Relaxed structures from a DFT study of these cases:
- trimethoxy(phenyl)silane adsorbed on bare W(110)
- the reaction SiPh(OMe)3 → SiPh(OMe)2* + OMe* (SiPh(OMe)3 = trimethoxy(phenyl)silane) on bare W(110)
- the reaction SiPh(OMe)3 → C9H13O3Si* + H* (by C-H scission; SiPh(OMe)3 = trimethoxy(phenyl)silane) on bare W(110)

They can include metastable forms and reference structures, such as a clean host or a free molecule. Learned potentials proposed many of the starting structures, and made any amorphous part.

A slab (C9H14O3SiW64), relaxed in r2SCAN+rVV10 with the first 32 atoms held:
91
Lattice="10.9511 0 0 -3.6504 10.3248 0 0 0 30" pbc="T T F"
W 0.913 1.291 6
W 3.65 1.291 6
W 6.388 1.291 6
W 9.126 1.291 6
W 0 3.872 6
W 2.738 3.872 6
W 5.476 3.872 6
W 8.213 3.872 6
W -0.913 6.453 6
W 1.825 6.453 6
W 4.563 6.453 6
W 7.301 6.453 6
W -1.825 9.034 6
W 0.913 9.034 6
W 3.65 9.034 6
W 6.388 9.034 6
W 0 0 8.235
W 2.738 0 8.235
W 5.476 0 8.235
W 8.213 0 8.235
W -0.913 2.581 8.235
W 1.825 2.581 8.235
W 4.563 2.581 8.235
W 7.301 2.581 8.235
W -1.825 5.162 8.235
W 0.913 5.162 8.235
W 3.65 5.162 8.235
W 6.388 5.162 8.235
W -2.738 7.744 8.235
W 0 7.744 8.235
W 2.738 7.744 8.235
W 5.476 7.744 8.235
W 0.915 1.284 10.468
W 3.64 1.298 10.477
W 6.391 1.289 10.476
W 9.129 1.286 10.482
W -0.004 3.864 10.484
W 2.72 3.884 10.499
W 5.465 3.879 10.476
W 8.211 3.86 10.452
W -0.902 6.446 10.467
W 7.313 6.446 10.48
W 1.831 6.459 10.483
W 4.57 6.453 10.468
W -1.815 9.025 10.48
W 0.922 9.041 10.452
W 3.656 9.033 10.482
W 6.389 9.034 10.473
W 4.595 2.558 12.607
W 7.303 2.58 12.623
W 10.035 2.559 12.615
W 6.397 5.164 12.612
W 5.493 7.745 12.633
W 2.758 7.754 12.614
W 8.179 7.768 12.65
W -0.912 10.317 12.613
W 1.827 10.323 12.623
W 7.305 10.308 12.634
W 1.846 2.55 12.728
W 3.688 5.153 12.729
W 9.12 5.154 12.719
W 0.006 7.752 12.721
W 4.568 10.321 12.652
W 0.944 5.143 12.753
C -1.577 6.913 14.604
C -0.567 4.667 14.782
C 0.876 6.716 14.792
C 0.775 5.255 14.92
C -1.752 5.483 14.875
H -2.457 7.532 14.879
C -0.289 7.558 14.876
O 1.989 2.694 14.976
O 3.617 4.959 14.981
H -0.664 3.628 15.108
H 1.82 7.156 15.123
H 8.345 5.134 15.441
H -0.251 8.48 15.443
H 3.012 0.978 15.489
Si 2.178 4.28 15.472
H 5.572 4.663 15.56
H 4.984 6.348 15.633
H 1.238 0.92 15.691
C 2.13 1.533 15.822
C 4.732 5.307 15.834
H 2.252 1.851 16.857
H 4.448 5.157 16.874
O 2.363 4.206 17.102
H 0.511 4.978 17.667
C 1.257 4.25 17.996
H 0.779 3.268 18.076
H 1.63 4.539 18.979

A slab (C9H14O3SiW64), relaxed in r2SCAN+rVV10 with the first 32 atoms held:
91
Lattice="10.9511 0 0 -3.6504 10.3248 0 0 0 30" pbc="T T F"
W 0.913 1.291 6
W 3.65 1.291 6
W 6.388 1.291 6
W 9.126 1.291 6
W 0 3.872 6
W 2.738 3.872 6
W 5.476 3.872 6
W 8.213 3.872 6
W -0.913 6.453 6
W 1.825 6.453 6
W 4.563 6.453 6
W 7.301 6.453 6
W -1.825 9.034 6
W 0.913 9.034 6
W 3.65 9.034 6
W 6.388 9.034 6
W 0 0 8.235
W 2.738 0 8.235
W 5.476 0 8.235
W 8.213 0 8.235
W -0.913 2.581 8.235
W 1.825 2.581 8.235
W 4.563 2.581 8.235
W 7.301 2.581 8.235
W -1.825 5.162 8.235
W 0.913 5.162 8.235
W 3.65 5.162 8.235
W 6.388 5.162 8.235
W -2.738 7.744 8.235
W 0 7.744 8.235
W 2.738 7.744 8.235
W 5.476 7.744 8.235
W 0.913 1.287 10.471
W 3.665 1.277 10.46
W 6.397 1.285 10.47
W 9.131 1.301 10.476
W -0.02 3.871 10.471
W 2.723 3.863 10.453
W 5.456 3.891 10.481
W 8.202 3.881 10.477
W 1.835 6.429 10.494
W -0.912 6.452 10.487
W 4.548 6.47 10.49
W 7.303 6.451 10.483
W -1.813 9.023 10.476
W 0.934 9.014 10.493
W 6.396 9.046 10.474
W 3.656 9.056 10.476
W 1.817 2.528 12.589
W -0.913 2.59 12.627
W 4.544 2.57 12.597
W 7.29 2.611 12.609
W 0.876 5.124 12.644
W 5.531 7.757 12.607
W -3.635 10.323 12.624
W -0.917 10.294 12.618
W 5.46 0.024 12.702
W 8.224 0.047 12.702
W 6.39 5.133 12.671
W 9.112 5.167 12.658
W -2.717 7.736 12.653
W 0.007 7.751 12.669
W 3.627 5.077 12.774
W 2.767 7.806 12.759
C 4.298 7.205 14.546
C 2.123 5.487 14.647
C 4.559 5.776 14.79
C 1.856 6.948 14.754
H 5.186 7.844 14.779
H 1.282 4.832 14.934
C 3.012 7.8 14.943
O 5.404 0.065 14.997
C 3.425 4.944 15.001
O 4.464 10.234 14.968
H 5.536 5.49 15.189
H 0.905 7.247 15.202
H 3.509 3.959 15.437
H 3.716 1.106 15.501
H 5.225 2.063 15.503
Si 3.055 9.508 15.503
H 9.212 1.547 15.569
H 6.418 10.311 15.626
C 9.121 0.491 15.827
C 4.772 1.101 15.773
H 4.91 0.892 16.833
H 8.822 0.372 16.868
O 3.039 9.671 17.131
H 3.329 7.673 17.65
C 3.523 8.68 18.029
H 4.6 8.795 18.188
H 3.011 8.808 18.983

A slab (C9H14O3SiW64), relaxed in r2SCAN+rVV10 with the first 32 atoms held:
91
Lattice="10.9511 0 0 -3.6504 10.3248 0 0 0 30" pbc="T T F"
W 0.913 1.291 6
W 3.65 1.291 6
W 6.388 1.291 6
W 9.126 1.291 6
W 0 3.872 6
W 2.738 3.872 6
W 5.476 3.872 6
W 8.213 3.872 6
W -0.913 6.453 6
W 1.825 6.453 6
W 4.563 6.453 6
W 7.301 6.453 6
W -1.825 9.034 6
W 0.913 9.034 6
W 3.65 9.034 6
W 6.388 9.034 6
W 0 0 8.235
W 2.738 0 8.235
W 5.476 0 8.235
W 8.213 0 8.235
W -0.913 2.581 8.235
W 1.825 2.581 8.235
W 4.563 2.581 8.235
W 7.301 2.581 8.235
W -1.825 5.162 8.235
W 0.913 5.162 8.235
W 3.65 5.162 8.235
W 6.388 5.162 8.235
W -2.738 7.744 8.235
W 0 7.744 8.235
W 2.738 7.744 8.235
W 5.476 7.744 8.235
W 0.905 9.018 10.449
W 0.916 1.286 10.47
W 3.656 1.276 10.47
W 6.386 1.28 10.476
W 9.123 1.306 10.48
W 0.009 3.867 10.477
W 2.747 3.858 10.478
W 5.483 3.876 10.512
W 8.206 3.891 10.468
W 1.84 6.442 10.482
W 4.577 6.436 10.48
W -0.915 6.453 10.474
W 7.306 6.463 10.461
W -1.824 9.036 10.476
W 3.64 9.032 10.466
W 6.374 9.045 10.483
W 2.751 0.007 12.634
W -0.872 2.572 12.629
W 1.829 2.56 12.647
W -1.825 5.171 12.607
W 0.89 5.156 12.623
W 0.006 7.746 12.617
W 5.486 7.746 12.602
W -2.725 7.752 12.632
W 2.755 7.75 12.603
W -3.613 10.319 12.631
W 4.552 2.622 12.71
W 7.334 2.57 12.702
W 3.602 5.136 12.739
W 6.408 5.206 12.742
W 1.825 10.321 12.67
W 4.588 10.299 12.79
C 5.898 2.19 14.579
C 5.527 0.774 14.806
C 8.289 1.549 14.862
C 7.277 2.563 14.877
Si 4.704 3.85 14.942
O 6.035 4.982 14.885
O 3.527 5.18 14.917
C 2.913 10.108 14.882
C 7.975 0.142 14.961
H 9.291 1.851 15.173
H 4.584 0.562 15.299
H 7.549 3.534 15.26
H 2.647 9.128 15.271
H 1.731 6.041 15.383
H 1.765 4.265 15.549
H 4.997 9.825 15.515
H 5.461 6.849 15.581
C 2.336 5.189 15.705
C 6.154 6.042 15.843
H 7.179 6.41 15.804
O 4.39 3.545 16.535
H 2.607 5.278 16.757
H 5.911 5.657 16.836
H 5.083 1.692 17.193
C 5.131 2.753 17.444
H 6.184 3.051 17.469
H 4.699 2.901 18.435

A slab (C9H14O3SiW64), relaxed in r2SCAN+rVV10 with the first 32 atoms held:
91
Lattice="10.9511 0 0 -3.6504 10.3248 0 0 0 30" pbc="T T F"
W 0.913 1.291 6
W 3.65 1.291 6
W 6.388 1.291 6
W 9.126 1.291 6
W 0 3.872 6
W 2.738 3.872 6
W 5.476 3.872 6
W 8.213 3.872 6
W -0.913 6.453 6
W 1.825 6.453 6
W 4.563 6.453 6
W 7.301 6.453 6
W -1.825 9.034 6
W 0.913 9.034 6
W 3.65 9.034 6
W 6.388 9.034 6
W 0 0 8.235
W 2.738 0 8.235
W 5.476 0 8.235
W 8.213 0 8.235
W -0.913 2.581 8.235
W 1.825 2.581 8.235
W 4.563 2.581 8.235
W 7.301 2.581 8.235
W -1.825 5.162 8.235
W 0.913 5.162 8.235
W 3.65 5.162 8.235
W 6.388 5.162 8.235
W -2.738 7.744 8.235
W 0 7.744 8.235
W 2.738 7.744 8.235
W 5.476 7.744 8.235
W 0.925 1.272 10.491
W 3.639 1.287 10.488
W 6.375 1.288 10.475
W 9.12 1.29 10.472
W 0.015 3.861 10.46
W 2.754 3.867 10.482
W 5.493 3.872 10.469
W 8.214 3.885 10.462
W -0.902 6.448 10.466
W 4.57 6.449 10.483
W 1.828 6.454 10.471
W 7.31 6.456 10.458
W -1.841 9.029 10.482
W 0.901 9.047 10.506
W 3.645 9.034 10.469
W 6.379 9.034 10.465
W -0.892 2.574 12.602
W -1.8 5.146 12.614
W 0.922 5.181 12.623
W 3.623 5.173 12.647
W 2.745 7.73 12.65
W 5.463 7.74 12.625
W 8.219 7.694 12.579
W 4.592 10.284 12.618
W 10.942 0.009 12.705
W 1.786 2.636 12.685
W 4.613 2.591 12.697
W 6.4 5.169 12.698
W 0.015 7.721 12.654
W 1.837 10.285 12.654
W 7.368 2.554 12.754
W -0.905 10.284 12.778
O -2.5 10.113 14.396
C 4.695 4.137 14.635
Si 3.26 1.493 14.819
C 5.951 2.039 14.837
O 1.909 2.557 14.882
C 4.677 2.702 14.894
C 7.216 2.733 14.933
C 7.174 4.188 14.864
H 3.762 4.681 14.892
C 5.932 4.899 14.871
H -2.587 8.055 14.875
H 5.974 0.98 15.105
H 8.06 4.71 15.224
C -2.591 9.062 15.348
H 0.023 1.902 15.43
H 5.866 5.846 15.393
H 8.027 2.26 15.473
C 0.819 2.555 15.803
H 0.45 3.579 15.879
H 7.423 9.169 15.9
H -1.727 9.109 16.012
O 3.244 0.66 16.251
H 1.164 2.195 16.774
C 3.742 1.204 17.466
H 3.594 2.287 17.525
H 4.812 1 17.567
H 3.213 0.726 18.293

A slab (C9H14O3SiW64), relaxed in r2SCAN+rVV10 with the first 32 atoms held:
91
Lattice="10.9511 0 0 -3.6504 10.3248 0 0 0 30" pbc="T T F"
W 0.913 1.291 6
W 3.65 1.291 6
W 6.388 1.291 6
W 9.126 1.291 6
W 0 3.872 6
W 2.738 3.872 6
W 5.476 3.872 6
W 8.213 3.872 6
W -0.913 6.453 6
W 1.825 6.453 6
W 4.563 6.453 6
W 7.301 6.453 6
W -1.825 9.034 6
W 0.913 9.034 6
W 3.65 9.034 6
W 6.388 9.034 6
W 0 0 8.235
W 2.738 0 8.235
W 5.476 0 8.235
W 8.213 0 8.235
W -0.913 2.581 8.235
W 1.825 2.581 8.235
W 4.563 2.581 8.235
W 7.301 2.581 8.235
W -1.825 5.162 8.235
W 0.913 5.162 8.235
W 3.65 5.162 8.235
W 6.388 5.162 8.235
W -2.738 7.744 8.235
W 0 7.744 8.235
W 2.738 7.744 8.235
W 5.476 7.744 8.235
W 0.917 1.288 10.469
W 3.661 1.281 10.482
W 6.399 1.285 10.474
W 9.118 1.308 10.477
W 0.005 3.866 10.481
W 2.742 3.869 10.471
W 5.492 3.865 10.491
W 8.207 3.889 10.478
W 1.835 6.447 10.479
W 4.579 6.439 10.475
W -0.908 6.453 10.48
W 7.303 6.453 10.471
W -1.824 9.034 10.469
W 0.907 9.021 10.461
W 3.635 9.035 10.472
W 6.372 9.047 10.479
W -0.898 2.575 12.623
W 1.832 2.569 12.645
W 4.514 2.582 12.639
W 3.646 5.139 12.626
W -1.808 5.176 12.624
W 0.929 5.153 12.639
W 0.008 7.742 12.619
W 2.753 7.725 12.622
W 5.5 7.733 12.605
W -2.721 7.757 12.62
W -3.617 10.323 12.628
W -0.924 10.314 12.634
W 7.309 2.59 12.738
W 6.395 5.177 12.745
W 1.819 10.306 12.724
W 4.601 10.306 12.778
C 5.676 1.711 14.56
C 8.137 1.535 14.816
H 4.776 2.311 14.833
C 8.04 0.083 14.939
C 5.519 0.29 14.886
C 6.958 2.388 14.881
C 3.059 9.815 14.854
O 6.364 5.211 15.006
H 9.075 1.96 15.174
H -1.893 5.648 15.168
H 2.976 8.781 15.192
H 5.119 6.797 15.432
H 0.987 10.266 15.407
H 6.869 7.164 15.48
H 5.151 9.886 15.507
H -0.75 4.382 15.688
C 6.102 6.431 15.739
Si 6.91 3.893 15.891
C -1.558 5.035 16.025
O 8.33 4.277 16.574
H -1.177 5.72 16.786
H 6.104 6.221 16.81
O 5.801 3.767 17.078
H 5.938 1.728 17.492
C 5.811 2.688 18.005
H 4.855 2.683 18.527
H 6.617 2.812 18.732

A slab (C9H14O3SiW64), relaxed in r2SCAN+rVV10 with the first 32 atoms held:
91
Lattice="10.9511 0 0 -3.6504 10.3248 0 0 0 30" pbc="T T F"
W 0.913 1.291 6
W 3.65 1.291 6
W 6.388 1.291 6
W 9.126 1.291 6
W 0 3.872 6
W 2.738 3.872 6
W 5.476 3.872 6
W 8.213 3.872 6
W -0.913 6.453 6
W 1.825 6.453 6
W 4.563 6.453 6
W 7.301 6.453 6
W -1.825 9.034 6
W 0.913 9.034 6
W 3.65 9.034 6
W 6.388 9.034 6
W 0 0 8.235
W 2.738 0 8.235
W 5.476 0 8.235
W 8.213 0 8.235
W -0.913 2.581 8.235
W 1.825 2.581 8.235
W 4.563 2.581 8.235
W 7.301 2.581 8.235
W -1.825 5.162 8.235
W 0.913 5.162 8.235
W 3.65 5.162 8.235
W 6.388 5.162 8.235
W -2.738 7.744 8.235
W 0 7.744 8.235
W 2.738 7.744 8.235
W 5.476 7.744 8.235
W 0.915 1.297 10.463
W 3.655 1.289 10.48
W 6.4 1.278 10.466
W 9.14 1.281 10.476
W -0.018 3.884 10.481
W 2.733 3.87 10.478
W 5.474 3.865 10.47
W 8.201 3.883 10.468
W 4.577 6.438 10.474
W -0.929 6.462 10.479
W 1.823 6.456 10.472
W 7.295 6.452 10.506
W 0.913 9.034 10.458
W 3.666 9.025 10.482
W 6.394 9.038 10.474
W -1.833 9.051 10.476
W 2.778 0.022 12.614
W -0.914 2.621 12.597
W 1.824 2.592 12.631
W 4.55 2.567 12.627
W 7.304 2.554 12.593
W 3.626 5.141 12.618
W 0.928 5.175 12.634
W 2.702 7.718 12.61
W 0.008 7.774 12.617
W 1.828 10.303 12.637
W 8.208 0.001 12.688
W 6.36 5.097 12.705
W -1.805 5.174 12.724
W 5.449 7.723 12.744
W -2.713 7.768 12.68
W 0.024 0.046 12.759
C 9.463 0.032 14.817
C 7.072 7.747 14.793
C -3.084 8.969 14.818
C 4.995 9.158 14.802
C 5.604 7.848 14.906
O 6.453 5.069 14.967
O -1.871 5.373 15.008
C 7.242 10.26 14.963
H 9.008 0.95 15.172
H -2.057 8.908 15.164
H 3.983 9.236 15.185
Si 7.661 6.13 15.413
H 5.06 7.084 15.448
H 0.48 0.726 15.466
H 6.893 3.109 15.511
H 5.169 3.564 15.495
H -0.102 4.493 15.536
H -0.079 6.272 15.557
C 6.173 3.897 15.758
C -0.667 5.385 15.809
H 6.241 4.155 16.816
H -0.942 5.378 16.862
O 7.77 6.15 17.047
H 6.891 7.982 17.51
C 6.965 6.961 17.893
H 5.956 6.547 17.984
H 7.429 6.98 18.879

A slab (C9H14O3SiW64), relaxed in r2SCAN+rVV10 with the first 32 atoms held:
91
Lattice="10.9511 0 0 -3.6504 10.3248 0 0 0 30" pbc="T T F"
W 0.913 1.291 6
W 3.65 1.291 6
W 6.388 1.291 6
W 9.126 1.291 6
W 0 3.872 6
W 2.738 3.872 6
W 5.476 3.872 6
W 8.213 3.872 6
W -0.913 6.453 6
W 1.825 6.453 6
W 4.563 6.453 6
W 7.301 6.453 6
W -1.825 9.034 6
W 0.913 9.034 6
W 3.65 9.034 6
W 6.388 9.034 6
W 0 0 8.235
W 2.738 0 8.235
W 5.476 0 8.235
W 8.213 0 8.235
W -0.913 2.581 8.235
W 1.825 2.581 8.235
W 4.563 2.581 8.235
W 7.301 2.581 8.235
W -1.825 5.162 8.235
W 0.913 5.162 8.235
W 3.65 5.162 8.235
W 6.388 5.162 8.235
W -2.738 7.744 8.235
W 0 7.744 8.235
W 2.738 7.744 8.235
W 5.476 7.744 8.235
W 7.298 6.459 10.449
W 0.921 1.277 10.477
W 3.632 1.294 10.476
W 6.369 1.29 10.477
W 9.112 1.301 10.47
W 0.014 3.868 10.46
W 2.751 3.864 10.483
W 5.491 3.874 10.472
W 8.21 3.889 10.462
W -0.908 6.454 10.484
W 1.833 6.452 10.462
W 4.575 6.45 10.484
W -1.832 9.018 10.481
W 0.902 9.041 10.505
W 3.648 9.03 10.469
W 6.388 9.03 10.473
W 10.894 0.038 12.633
W -0.914 2.585 12.603
W -1.818 5.143 12.609
W 0.909 5.192 12.618
W 3.611 5.172 12.641
W 2.743 7.739 12.641
W 5.497 7.756 12.64
W 8.198 7.778 12.642
W 4.575 10.294 12.62
W 1.766 2.592 12.705
W 4.582 2.588 12.697
W 6.407 5.17 12.707
W 0.068 7.705 12.667
W 1.855 10.312 12.65
W 2.735 0.031 12.782
W 7.34 2.573 12.76
O -1.265 8.504 14.063
C 4.621 4.078 14.642
C 5.845 1.962 14.773
Si 3.084 1.501 14.852
C 4.578 2.639 14.884
C 7.124 2.644 14.925
O 1.842 2.734 14.914
C 7.095 4.099 14.894
H 3.695 4.627 14.903
C 5.867 4.832 14.871
H 5.859 0.896 15.033
H 7.981 4.604 15.273
H 5.81 5.77 15.41
H 7.915 2.151 15.477
H -0.025 3.35 15.47
C -1.275 8.265 15.483
H 0.228 1.585 15.57
H -1.393 7.19 15.64
C 0.687 2.566 15.741
H -0.335 8.623 15.899
H -2.107 8.822 15.914
O 2.987 0.751 16.331
H 0.976 2.665 16.789
H 4.506 1.678 17.418
C 3.479 1.321 17.536
H 2.861 2.164 17.864
H 3.454 0.549 18.307
